Relaxed point defects in SrGa2Se4 (Cccm)

Each is one defect in a periodic cell, named by the atoms that it adds and removes. Nearby atoms may have rearranged, and its site needn't be the most stable one. Unless it was free, the lattice is the bulk crystal's, which may come from another functional.

Ga in place of one Se atom (Ga17Se31Sr8, charge -1), relaxed in r2SCAN+rVV10:
56
Lattice="-12.5211 0 0 -6.2606 -10.871 0 -6.2606 0 10.9202" pbc="T T T"
Se -7.863 -6.446 0.01
Se -10.826 -4.547 0.005
Ga -6.275 -2.895 0.027
Ga -9.38 -2.578 0.022
Se -11.075 -0.873 0.016
Ga -6.206 -8.409 0.121
Se -4.599 -4.624 0.058
Ga -15.754 -8.148 0.234
Se -10.962 -8.167 1.815
Se -14.07 -2.72 1.834
Se -7.829 -2.73 1.874
Ga -17.428 -7.686 2.137
Sr -19.003 -10.868 2.644
Sr -12.545 -10.849 2.667
Sr -9.373 -5.47 2.684
Sr -15.44 -5.374 2.769
Se -14.101 -8.131 3.579
Se -7.854 -8.12 3.603
Se -10.984 -2.696 3.61
Se -4.683 -2.716 3.625
Se -17.329 -9.929 5.294
Se -11.061 -9.999 5.412
Ga -15.666 -8.202 5.429
Ga -18.791 -7.959 5.431
Ga -12.536 -8.045 5.434
Se -10.892 -6.302 5.438
Ga -9.403 -2.597 5.444
Se -7.737 -0.876 5.438
Ga -9.409 -8.263 5.455
Se -7.932 -4.55 5.46
Se -14.15 -4.528 5.531
Ga -12.506 -2.789 5.481
Ga -6.258 -2.832 5.46
Ga -15.668 -2.599 5.49
Se -14.018 -0.857 5.474
Se -17.117 -6.242 5.574
Se -14.1 -8.168 7.267
Se -20.343 -8.147 7.28
Se -17.228 -2.719 7.325
Se -10.938 -2.678 7.317
Sr -18.789 -10.834 8.201
Sr -12.494 -10.836 8.174
Sr -9.445 -5.528 8.224
Sr -15.603 -5.474 8.272
Se -17.215 -8.162 9.037
Se -10.984 -8.208 9.059
Se -7.842 -2.76 9.052
Se -14.085 -2.725 9.092
Se -14.193 -10.2 10.784
Se -20.326 -6.206 10.835
Se -20.253 -9.956 10.891
Ga -15.652 -8.308 10.89
Ga -18.803 -8.023 10.878
Ga -18.787 -2.86 10.882
Ga -9.391 -2.648 10.907
Se -11.075 -0.946 10.911

Ga in place of one Se atom (Ga17Se31Sr8, charge -3), loosely relaxed in r2SCAN+rVV10:
56
Lattice="-12.5211 0 0 -6.2606 -10.871 0 -6.2606 0 10.9202" pbc="T T T"
Se -7.778 -9.987 0.01
Se -4.835 -0.95 0.001
Ga -14.152 -10.13 0.461
Se -10.975 -8.183 1.835
Se -14.062 -2.753 1.829
Se -7.828 -2.78 1.802
Se -17.367 -8.054 1.885
Sr -18.727 -10.836 2.65
Sr -15.582 -5.511 2.645
Sr -9.481 -5.406 2.572
Sr -6.114 -0.065 2.8
Se -7.865 -8.143 3.597
Se -4.653 -2.777 3.622
Se -10.952 -2.695 3.601
Se -14.063 -8.167 3.652
Se -17.319 -9.97 5.443
Ga -18.794 -8.019 5.417
Se -17.129 -6.289 5.436
Se -7.899 -4.565 5.416
Ga -9.373 -2.614 5.439
Se -13.979 -0.864 5.44
Se -11.044 -9.949 5.538
Ga -15.641 -8.243 5.476
Ga -9.385 -8.228 5.462
Ga -12.539 -7.979 5.516
Se -10.845 -6.265 5.467
Se -14.152 -4.556 5.462
Ga -12.492 -2.819 5.465
Ga -6.234 -2.841 5.459
Ga -15.625 -2.612 5.464
Se -7.71 -0.883 5.482
Se -20.322 -8.143 7.298
Se -14.116 -8.121 7.343
Se -17.199 -2.681 7.305
Se -10.912 -2.706 7.29
Sr -12.546 -10.829 8.257
Sr -9.346 -5.481 8.251
Sr -15.75 -5.405 8.292
Sr -12.553 0 8.285
Se -17.129 -8.214 8.96
Se -11.117 -8.063 9.012
Se -13.981 -2.834 8.972
Se -7.803 -2.758 9.065
Ga -15.014 -1.376 10.741
Ga -18.895 -8.346 10.78
Ga -21.968 -8.427 10.881
Ga -15.731 -8.268 10.912
Ga -12.561 -8.014 10.917
Se -20.464 -6.409 10.885
Se -14.232 -6.315 10.889
Se -17.274 -4.846 10.89
Se -10.8 -4.593 10.912
Ga -18.691 -3.023 10.91
Ga -12.548 -2.968 10.917
Ga -9.359 -2.611 10.904
Se -17.406 -0.965 10.877

Ga in place of one Se atom (Ga17Se31Sr8, charge +2, atomic moments summing to 0.6 μB), relaxed in r2SCAN+rVV10:
56
Lattice="-12.5211 0 0 -6.2606 -10.871 0 -6.2606 0 10.9202" pbc="T T T"
Se -7.701 -10.046 0.037
Ga -9.324 -8.307 0.015
Ga -12.024 -7.065 0.033
Se -14.247 -6.325 0.024
Se -7.865 -6.34 0.012
Se -10.923 -4.613 0.003
Se -4.612 -4.561 0.017
Ga -6.27 -2.847 0.03
Ga -3.179 -2.576 0.024
Se -11.049 -0.946 0.012
Se -4.867 -0.838 0.031
Ga -15.553 -8.375 0.11
Ga -6.226 -8.098 0.058
Ga -9.338 -2.626 0.051
Se -14.103 -2.714 1.846
Se -17.169 -8.206 1.887
Se -10.907 -8.095 1.865
Se -7.822 -2.699 1.887
Sr -9.282 -5.464 2.807
Sr -15.679 -5.424 2.789
Sr -12.525 -0.041 2.81
Sr -6.143 -0.013 2.839
Se -14.055 -8.178 3.582
Se -10.955 -2.772 3.605
Se -4.684 -2.727 3.65
Se -7.789 -8.198 3.66
Ga -15.607 -8.26 5.444
Ga -12.496 -8.062 5.447
Ga -9.39 -2.66 5.449
Se -7.758 -0.909 5.431
Se -17.234 -10.019 5.465
Se -11.011 -10.016 5.508
Ga -9.354 -8.288 5.499
Ga -18.745 -8.093 5.494
Se -17.125 -6.337 5.484
Se -10.835 -6.344 5.471
Se -14.169 -4.569 5.465
Se -7.875 -4.587 5.501
Ga -12.505 -2.858 5.458
Ga -6.242 -2.84 5.501
Ga -15.647 -2.609 5.506
Se -13.974 -0.896 5.507
Se -14.053 -8.145 7.291
Se -10.942 -2.767 7.307
Se -20.314 -8.191 7.368
Se -17.21 -2.704 7.352
Sr -15.58 -5.442 8.149
Sr -12.328 -0.043 8.119
Sr -6.44 -0.035 8.123
Sr -9.41 -5.448 8.166
Se -10.963 -8.212 9.079
Se -17.188 -8.089 9.103
Se -14.096 -2.706 9.102
Se -7.902 -2.721 9.066
Ga -21.755 -10.343 9.337
Ga -18.882 -2.899 10.887

Ga in place of one Se atom (Ga17Se31Sr8, charge -2, atomic moments summing to 0.4 μB), loosely relaxed in r2SCAN+rVV10:
56
Lattice="-12.5211 0 0 -6.2606 -10.871 0 -6.2606 0 10.9202" pbc="T T T"
Ga -14.166 -10.105 0.003
Se -14.032 -2.763 1.836
Se -10.931 -8.204 1.88
Se -17.366 -8.062 1.891
Se -7.771 -2.756 1.86
Sr -9.491 -5.398 2.609
Sr -18.79 -10.842 2.68
Sr -15.593 -5.486 2.677
Sr -6.185 -0.046 2.716
Se -14.095 -8.187 3.609
Se -7.859 -8.144 3.605
Se -10.953 -2.696 3.606
Se -4.656 -2.742 3.616
Se -17.315 -9.984 5.43
Ga -18.804 -8.032 5.438
Se -7.893 -4.565 5.417
Ga -9.371 -2.618 5.442
Se -13.977 -0.88 5.45
Se -11.059 -9.984 5.483
Ga -15.657 -8.251 5.463
Ga -9.397 -8.257 5.454
Ga -12.545 -8.029 5.467
Se -17.138 -6.301 5.456
Se -10.873 -6.303 5.456
Se -14.157 -4.563 5.491
Ga -12.494 -2.834 5.465
Ga -6.233 -2.832 5.452
Ga -15.632 -2.614 5.464
Se -7.72 -0.879 5.462
Se -20.348 -8.187 7.301
Se -14.11 -8.131 7.307
Se -17.203 -2.685 7.305
Se -10.909 -2.741 7.294
Sr -12.538 -10.834 8.231
Sr -9.331 -5.488 8.233
Sr -12.445 -0.046 8.196
Sr -15.752 -5.397 8.3
Se -17.201 -8.2 9.033
Se -11.116 -8.057 9.019
Se -14.041 -2.753 9.052
Se -7.782 -2.757 9.066
Se -14.034 -9.99 10.918
Ga -22.025 -8.372 10.912
Ga -18.84 -8.279 10.918
Ga -15.711 -8.268 10.913
Ga -12.573 -8.011 10.919
Se -20.47 -6.421 10.915
Se -14.236 -6.304 10.915
Se -17.218 -4.783 10.913
Se -10.797 -4.585 10.916
Ga -18.666 -3.016 10.906
Ga -12.508 -2.931 10.913
Ga -9.327 -2.62 10.915
Ga -15.051 -1.448 10.915
Se -17.403 -0.934 10.912
Se -11.048 -0.935 10.915

One interstitial Sr atom (Ga32Se64Sr17, charge +2), relaxed in r2SCAN+rVV10:
113
Lattice="0 10.871 -10.9202 0 10.871 10.9202 12.5211 10.871 0" pbc="T T T"
Se 1.569 13.597 -9.078
Se 10.957 19.021 -9.078
Sr 0.001 10.876 -8.21
Sr 3.171 16.311 -8.191
Sr 9.35 16.312 -8.191
Se 4.698 13.581 -7.308
Se 7.82 19.035 -7.309
Ga 3.107 8.307 -5.499
Se 4.798 9.992 -5.477
Se 1.487 11.733 -5.451
Ga 3.146 13.465 -5.46
Ga 6.252 13.693 -5.46
Se 1.664 15.419 -5.469
Se 7.91 15.42 -5.462
Se 4.611 17.193 -5.463
Se 10.858 17.194 -5.471
Ga 6.269 18.919 -5.458
Ga 9.376 19.147 -5.463
Se 11.034 20.879 -5.451
Se 7.725 22.621 -5.478
Ga 9.415 24.306 -5.494
Ga 0.021 13.682 -5.438
Ga 12.501 18.931 -5.437
Se 1.59 8.153 -3.632
Se 4.699 13.579 -3.6
Se 10.923 13.565 -3.592
Se 1.603 19.046 -3.592
Se 7.825 19.03 -3.601
Se 10.937 24.458 -3.628
Sr 3.134 16.287 -2.767
Sr 9.387 16.318 -2.768
Sr 3.134 5.447 -2.694
Sr 0 10.865 -2.73
Sr 6.269 10.865 -2.731
Sr 6.252 21.736 -2.73
Sr 9.388 27.158 -2.694
Se 4.696 8.158 -1.861
Se 7.808 13.62 -1.853
Se 4.711 18.987 -1.851
Se 7.822 24.451 -1.861
Se 1.584 13.587 -1.833
Se 10.932 19.024 -1.83
Se 10.927 15.439 -0.089
Se 1.594 17.174 -0.089
Ga 0.044 2.809 -0.031
Se 4.614 4.551 0
Se 1.661 6.323 0.009
Ga 6.252 8.048 -0.004
Ga 0.02 8.062 -0.024
Ga 3.146 8.275 0.001
Ga 9.386 8.27 0.002
Se 1.49 10.008 -0.011
Se 7.733 10.006 0.001
Se 4.794 11.749 0.017
Se 11.029 11.771 -0.002
Ga 3.105 13.437 0.034
Ga 9.407 13.526 -0.045
Ga 6.262 13.684 -0.018
Ga 6.26 18.926 -0.018
Ga 3.115 19.086 -0.041
Ga 9.415 19.177 0.038
Se 1.493 20.841 -0.004
Se 7.726 20.863 0.016
Se 4.788 22.607 0.003
Se 11.031 22.604 -0.011
Ga 3.136 24.344 0
Ga 9.375 24.339 -0.002
Ga 6.269 24.565 -0.001
Ga 12.501 24.551 -0.022
Se 10.861 26.29 0.007
Se 7.909 28.063 0.001
Ga 12.478 29.805 -0.033
Se 4.584 15.433 0.092
Se 7.939 17.18 0.093
Se 4.701 8.163 1.847
Se 7.85 13.655 1.849
Se 7.824 24.453 1.847
Se 1.522 13.522 1.853
Se 4.674 18.958 1.851
Se 11.003 19.097 1.853
Sr -0.001 10.877 2.747
Sr 6.261 10.854 2.729
Sr 2.523 16.31 2.73
Sr 6.262 16.301 2.73
Sr 9.999 16.311 2.73
Sr 6.261 21.767 2.729
Se 1.565 8.151 3.615
Se 11 13.522 3.607
Se 4.669 13.655 3.61
Se 7.85 18.958 3.609
Se 1.519 19.095 3.606
Se 10.953 24.466 3.615
Se 7.939 15.433 5.367
Se 4.582 17.18 5.365
Ga 0.044 8.064 5.491
Ga 3.135 8.272 5.456
Se 4.79 10.007 5.457
Se 1.491 11.769 5.461
Ga 3.113 13.523 5.506
Ga 6.259 13.685 5.476
Se 1.596 15.437 5.548
Se 10.927 17.175 5.548
Ga 6.263 18.926 5.477
Ga 9.409 19.089 5.502
Se 11.032 20.843 5.463
Se 7.732 22.606 5.456
Ga 9.386 24.341 5.458
Ga 12.478 24.548 5.488
Se 4.714 13.621 7.312
Se 7.811 18.987 7.311
Sr 0 10.867 8.191
Se 1.599 13.566 9.05
Se 10.919 19.045 9.051

One Sr vacancy (Ga32Se64Sr15, charge -2), relaxed in r2SCAN+rVV10:
111
Lattice="0 10.871 -10.9202 0 10.871 10.9202 12.5211 10.871 0" pbc="T T T"
Se 1.595 13.597 -9.042
Se 10.928 19.023 -9.043
Sr 3.102 16.279 -8.186
Sr 9.418 16.346 -8.186
Se 4.684 13.586 -7.283
Se 7.833 19.031 -7.282
Ga 0.007 8.106 -5.537
Ga 3.102 8.23 -5.497
Se 4.781 9.97 -5.454
Se 1.474 11.726 -5.492
Ga 6.245 13.712 -5.452
Se 1.652 15.409 -5.452
Se 7.921 15.43 -5.456
Se 4.601 17.183 -5.458
Se 10.869 17.206 -5.454
Se 11.047 20.889 -5.493
Se 7.739 22.644 -5.455
Ga 9.419 24.383 -5.495
Ga 12.515 24.507 -5.539
Ga 3.108 13.431 -5.418
Ga 6.276 18.902 -5.448
Ga 9.413 19.183 -5.421
Se 1.554 8.139 -3.632
Se 4.71 13.592 -3.59
Se 10.954 13.584 -3.614
Se 1.57 19.026 -3.615
Se 7.815 19.02 -3.588
Se 10.969 24.47 -3.632
Sr -0.001 10.866 -2.802
Sr 3.103 5.431 -2.73
Sr 6.261 10.859 -2.729
Sr 3.105 16.303 -2.729
Sr 9.416 16.301 -2.729
Sr 6.261 21.745 -2.729
Sr 9.418 27.172 -2.73
Se 4.686 8.154 -1.851
Se 7.812 13.591 -1.869
Se 4.706 19.02 -1.871
Se 1.568 13.583 -1.845
Se 10.95 19.026 -1.844
Se 7.832 24.457 -1.85
Se 4.626 4.583 -0.008
Se 1.654 6.328 0.005
Ga 6.256 8.033 -0.009
Ga 9.418 8.227 0.036
Ga 3.138 8.27 0.005
Se 1.472 9.998 -0.008
Se 7.742 9.968 -0.007
Se 11.047 11.726 0.033
Se 4.792 11.753 0.005
Ga 9.413 13.431 -0.04
Ga 3.127 13.478 0
Ga 0.01 13.695 0
Ga 6.277 13.709 -0.008
Se 4.603 15.429 -0.003
Se 10.87 15.409 -0.006
Se 1.651 17.206 -0.005
Se 7.918 17.184 -0.002
Ga 6.244 18.904 -0.011
Ga 12.511 18.919 -0.003
Ga 9.394 19.135 0.002
Ga 3.109 19.182 -0.038
Se 1.476 20.888 0.033
Se 7.729 20.861 0.003
Se 4.779 22.646 -0.005
Se 11.048 22.616 -0.006
Ga 9.383 24.343 0.003
Ga 3.103 24.387 0.035
Ga 6.265 24.581 -0.004
Se 10.867 26.286 0.004
Se 7.896 28.031 -0.006
Ga 0.007 2.766 0.081
Ga 12.514 29.848 0.078
Se 4.703 8.158 1.85
Se 7.837 13.586 1.824
Se 4.688 19.031 1.824
Se 1.568 13.589 1.854
Se 10.956 19.029 1.853
Se 7.822 24.46 1.851
Sr 0 10.877 2.73
Sr 6.32 10.876 2.73
Sr 3.103 16.346 2.726
Sr 9.417 16.278 2.727
Sr 6.201 21.748 2.729
Se 1.565 8.159 3.609
Se 4.699 13.587 3.61
Se 10.927 13.596 3.584
Se 1.592 19.024 3.583
Se 7.819 19.031 3.61
Se 10.954 24.46 3.608
Ga 0.009 8.045 5.464
Ga 3.128 8.265 5.459
Se 4.795 9.99 5.458
Se 1.47 11.745 5.467
Ga 3.138 13.47 5.458
Ga 6.256 13.711 5.465
Se 1.658 15.415 5.456
Se 7.898 15.453 5.468
Se 4.623 17.161 5.465
Se 10.863 17.198 5.455
Ga 6.264 18.903 5.468
Ga 9.384 19.144 5.456
Se 11.051 20.869 5.469
Se 7.726 22.624 5.456
Ga 9.394 24.348 5.462
Ga 12.512 24.569 5.462
Se 4.689 13.585 7.311
Se 7.835 19.025 7.311
Sr 0 10.866 8.264
Se 1.552 13.601 9.093
Se 10.967 19.009 9.093
